Relaxed surfaces of Au2GeO3 (Cmc21)

Miller indices refer to the conventional cell with roughly a = 11.8 Å, b = 5.8 Å, c = 5.5 Å. A slab's termination, or an adsorbate's site, needn't be the most stable one. Unless it was free, the lattice is the bulk crystal's, which may come from another functional.

A (110) slab (8 Au, 4 Ge and 12 O atoms), relaxed in r2SCAN with the first 12 atoms held:
24
Lattice="5.5709 0 0 0 6.5351 0 0 0 24.0104" pbc="T T F"
O 0.664 5.325 9.787
O 2.876 0.601 9.967
Ge 2.413 5.441 9.999
Au 0.009 2.348 10.562
Au 2.794 2.485 10.813
O 2.876 4.496 11.407
O 0.091 2.039 12.604
Au 0.009 4.05 13.197
Au 2.794 4.187 13.449
Ge 5.198 1.094 14.012
O 0.091 5.934 14.043
O 3.449 1.21 14.224
O 5.503 5.75 7.085
Au 5.501 1.125 7.693
Au 2.714 1.268 7.824
O 0.06 2.99 8.53
Ge 5.192 4.73 8.466
O 3.439 4.729 8.751
O 0.654 1.806 15.259
Ge 2.407 1.805 15.544
O 2.845 3.545 15.48
Au 5.5 5.267 16.186
Au 2.716 5.41 16.317
O 2.718 0.785 16.925
